Relaxed surfaces of ZrMnNi (Amm2)

Miller indices refer to the conventional cell with roughly a = 8.1 Å, b = 4.9 Å, c = 8.7 Å. A slab's termination, or an adsorbate's site, needn't be the most stable one. Unless it was free, the lattice is the bulk crystal's, which may come from another functional.

A (100) slab (8 Mn, 8 Ni and 8 Zr atoms, net moment 21.7 μB), relaxed in r2SCAN with the first 8 atoms held:
24
Lattice="5.1254 0 0 2.5627 4.3361 0 0 0 29.9272" pbc="T T F"
Zr 2.563 4.303 13.171
Mn 2.563 1.402 13.774
Zr 5.125 2.851 14.207
Ni 1.233 0.674 15.721
Ni 3.892 0.674 15.721
Ni 2.563 2.914 15.721
Zr 5.125 2.851 17.235
Mn 2.563 1.402 17.667
Ni 1.242 0.594 7.713
Ni 3.883 0.594 7.713
Ni 2.563 2.818 7.716
Zr 5.125 2.79 8.742
Mn 2.563 1.322 9.554
Zr 2.563 4.255 10.005
Ni 2.563 0.018 11.646
Mn 3.869 2.211 11.614
Mn 6.382 2.211 11.614
Zr 2.563 4.306 18.256
Ni 2.563 0.035 19.84
Mn 3.857 2.192 19.842
Mn 6.394 2.192 19.842
Zr 2.563 4.328 21.321
Mn 2.563 1.405 22.064
Zr 5.125 2.859 22.354

A (011) slab (12 Mn, 12 Ni and 12 Zr atoms, net moment 33.5 μB), relaxed in r2SCAN with the first 12 atoms held:
36
Lattice="5.0368 0 0 0 8.2206 0 0 0 26.8624" pbc="T T F"
Ni 2.382 4.11 11.912
Zr 4.883 2.596 11.958
Zr 4.883 5.624 11.958
Ni 1.159 0 12.734
Mn 3.681 0 12.719
Mn 2.332 2.164 13.427
Mn 2.332 6.057 13.427
Ni 1.029 4.11 14.201
Ni 3.633 4.11 14.196
Mn 2.362 0 14.95
Zr 4.829 1.561 14.903
Zr 4.829 6.66 14.903
Zr 2.534 2.61 7.618
Ni 4.924 4.11 7.649
Zr 2.534 5.61 7.618
Mn 1.261 0 8.212
Ni 3.704 0 8.445
Mn 4.948 2.159 9.027
Mn 4.948 6.062 9.027
Ni 1.23 4.11 9.763
Ni 3.644 4.11 9.805
Mn 4.994 0 10.539
Zr 2.389 1.579 10.47
Zr 2.389 6.641 10.47
Ni 4.811 4.11 16.281
Zr 2.285 2.584 16.369
Zr 2.285 5.637 16.369
Mn 1.137 0 17.242
Ni 3.599 0 17.179
Mn 4.764 2.138 17.864
Mn 4.764 6.083 17.864
Ni 3.409 4.11 18.35
Ni 1.084 4.11 18.353
Zr 2.199 1.681 19.29
Zr 2.199 6.539 19.29
Mn 4.699 0 19.451

A (111) slab (12 Mn, 12 Ni and 12 Zr atoms, net moment 34.9 μB), relaxed in r2SCAN with the first 12 atoms held:
36
Lattice="5.0368 0 0 2.6078 9.3299 0 0 0 26.0347" pbc="T T F"
Ni 2.382 0.87 11.435
Zr 2.4 3.789 11.388
Mn 4.94 7.769 11.849
Zr 4.883 2.183 12.191
Mn 4.97 5.142 12.168
Zr 2.4 6.54 12.864
Ni 6.241 9.12 13.447
Ni 3.637 9.118 13.452
Mn 2.332 1.869 13.69
Ni 1.159 4.104 14.103
Mn 3.681 4.111 14.09
Zr 4.883 6.758 14.647
Zr 5.014 5.86 7.629
Ni 4.913 3.155 7.767
Mn 4.922 0.62 7.931
Mn 2.552 7.169 8.133
Zr 2.383 3.974 8.301
Zr 5.021 8.714 8.955
Ni 1.149 1.872 9.626
Ni 3.629 1.879 9.62
Mn 4.908 4.003 9.88
Ni 3.769 6.214 10.18
Mn 6.296 6.206 10.161
Zr 7.501 8.829 10.725
Zr 4.836 1.651 15.316
Ni 2.388 8.132 15.324
Mn 2.342 5.662 15.64
Mn 2.292 3.084 16.08
Zr 2.294 0.08 16.262
Zr 4.834 4.446 16.704
Ni 6.06 6.974 17.138
Ni 3.681 6.988 17.16
Mn 7.357 9.021 17.706
Ni 3.547 2.053 17.768
Mn 0.949 2.181 18.116
Zr 2.327 4.939 18.304

A (213) slab (20 Mn, 20 Ni and 20 Zr atoms, net moment 58.4 μB), relaxed in r2SCAN with the first 22 atoms held:
60
Lattice="8.8266 0 0 0.102 9.6404 0 0 0 24.9937" pbc="T T F"
Ni 5.768 2.199 11.017
Mn 4.443 6.998 11.053
Zr 1.401 3.499 11.794
Zr 8.81 8.356 11.823
Mn 7.283 3.869 12.017
Ni 8.026 1.522 12.123
Ni 3.619 1.566 12.05
Mn 2.186 6.333 12.138
Ni 6.614 6.334 12.136
Mn 2.921 8.875 12.131
Zr 4.346 4.379 12.34
Zr 5.865 9.242 12.359
Ni 1.304 0.884 13.164
Mn 8.805 5.683 13.2
Zr 5.763 2.184 13.941
Zr 4.346 7.041 13.971
Ni 7.981 0.251 14.197
Mn 2.819 2.554 14.164
Ni 3.561 0.206 14.27
Ni 2.15 5.019 14.283
Mn 6.548 5.017 14.285
Mn 7.283 7.56 14.278
Zr 1.479 5.796 7.542
Zr 8.733 1.524 7.65
Mn 7.353 6.474 7.604
Mn 2.908 1.943 7.779
Mn 2.374 8.906 7.782
Ni 8.054 4.151 7.997
Ni 3.758 4.28 7.977
Ni 6.678 9.099 7.997
Zr 4.444 7.001 8.084
Zr 5.877 2.364 8.191
Ni 1.408 3.499 8.909
Mn 0.1 8.29 8.876
Zr 4.394 0.039 9.629
Zr 5.854 4.878 9.68
Mn 2.895 5.226 9.923
Mn 6.63 7.635 9.929
Mn 7.319 0.549 9.997
Ni 3.669 2.82 9.979
Ni 8.099 2.843 9.97
Ni 2.263 7.652 9.957
Zr 1.429 0.885 10.157
Zr 8.82 5.685 10.187
Zr 8.71 3.064 14.519
Zr 1.397 7.944 14.48
Mn 4.349 4.339 15.312
Ni 5.771 9.239 15.276
Zr 1.278 0.844 16.105
Zr 8.703 5.763 16.139
Ni 3.602 8.528 16.244
Ni 6.468 3.616 16.29
Ni 8.019 8.475 16.32
Mn 7.148 1.189 16.35
Mn 2.036 3.605 16.436
Zr 4.263 1.634 16.55
Mn 2.867 6.212 16.471
Zr 5.797 6.963 16.632
Ni 1.369 7.988 17.01
Mn 8.533 3.158 17.495

A (211) slab (16 Mn, 16 Ni and 16 Zr atoms, net moment 45.5 μB), relaxed in r2SCAN with the first 18 atoms held:
48
Lattice="5.1254 0 0 0 11.9493 0 0 0 26.6848" pbc="T T F"
Zr 0 7.344 11.2
Ni 2.563 11.236 11.377
Mn 2.563 8.8 11.75
Mn 0 2.676 11.908
Ni 2.563 6.323 12.383
Zr 0 10.149 12.433
Ni 1.329 0.809 12.82
Ni 3.796 0.809 12.82
Zr 2.563 3.43 13.219
Zr 0 5.196 13.466
Mn 1.267 7.893 13.872
Mn 3.859 7.893 13.872
Zr 2.563 10.491 14.183
Ni 0 2.434 14.36
Mn 0 11.947 14.733
Mn 2.563 5.823 14.891
Zr 2.563 1.347 15.416
Ni 0 9.47 15.366
Zr 0 10.409 7.815
Mn 1.27 1.573 7.969
Mn 3.855 1.573 7.969
Zr 2.563 4.227 8.301
Mn 0 5.59 8.606
Ni 0 7.982 8.677
Mn 2.563 11.439 8.921
Zr 2.563 7.191 9.279
Ni 0 3.169 9.378
Ni 1.241 9.649 9.91
Ni 3.885 9.649 9.91
Zr 0 0.263 10.213
Zr 2.563 2.057 10.477
Mn 1.3 4.771 10.824
Mn 3.825 4.771 10.824
Ni 1.232 3.909 15.844
Ni 3.894 3.909 15.844
Zr 0 6.668 16.172
Zr 2.563 8.384 16.466
Mn 1.308 10.986 16.772
Mn 3.817 10.986 16.772
Zr 0 1.532 17.315
Ni 2.563 5.469 17.322
Mn 2.563 3.078 17.85
Mn 0 9.095 18.021
Ni 2.563 0.636 18.053
Zr 0 4.586 18.148
Ni 1.324 7.16 18.444
Ni 3.802 7.16 18.444
Zr 2.563 9.935 19.016

A (120) slab (20 Mn, 20 Ni and 20 Zr atoms, net moment 56.7 μB), relaxed in r2SCAN with the first 21 atoms held:
60
Lattice="8.6722 0 0 -4.3361 8.6108 0 0 0 27.2191" pbc="T T F"
Zr 0.033 0.035 11.634
Mn -1.402 8.07 11.814
Zr 1.485 7.658 11.943
Mn 2.133 1.911 12.407
Mn 6.469 1.902 12.379
Ni -2.914 6.212 12.393
Zr 1.485 4.767 12.844
Mn -1.402 4.354 12.972
Zr 4.369 3.778 13.152
Ni -0.04 2.288 13.616
Ni 3.662 6.579 13.571
Ni -0.674 6.608 13.662
Zr 4.369 0.798 14.081
Mn 7.27 0.222 14.26
Zr -2.851 8.42 14.389
Mn 2.133 2.665 14.826
Ni 1.423 6.975 14.84
Mn 6.469 2.674 14.854
Zr 5.821 5.529 15.29
Mn 2.934 5.117 15.419
Zr 0.033 4.541 15.598
Mn 1.995 0.611 7.361
Mn -1.259 2.742 8.038
Ni 5.835 4.648 7.973
Zr 1.566 3.67 8.145
Zr 4.342 2.314 8.286
Ni 0.034 0.822 8.904
Ni -0.704 5.005 8.923
Ni 3.718 4.984 8.887
Zr -0.01 7.739 9.166
Mn 2.926 7.329 9.259
Zr -2.922 6.968 9.445
Mn 6.406 1.13 9.911
Mn 2.215 1.153 9.874
Ni 1.457 5.493 10.032
Zr 5.828 4.045 10.433
Mn 2.94 3.553 10.607
Zr 0.067 3.031 10.721
Ni 4.309 1.513 11.158
Ni -0.661 5.853 11.182
Ni 3.66 5.877 11.233
Ni -0.67 7.311 15.993
Ni 3.674 7.325 16.036
Ni 4.305 3.073 16.072
Zr 0.075 1.54 16.515
Mn 2.939 1.026 16.626
Zr 5.83 0.563 16.826
Ni -2.872 7.686 17.201
Mn 2.19 3.447 17.332
Mn 6.404 3.436 17.344
Zr 1.422 6.251 17.786
Mn -1.394 5.874 17.981
Zr 4.325 5.451 18.06
Ni 0.025 3.74 18.34
Ni -0.54 8.23 18.296
Ni 3.626 8.176 18.258
Zr 4.311 2.343 18.907
Zr 1.585 0.891 19.084
Mn 7.392 1.764 19.152
Mn 2.017 3.946 19.849
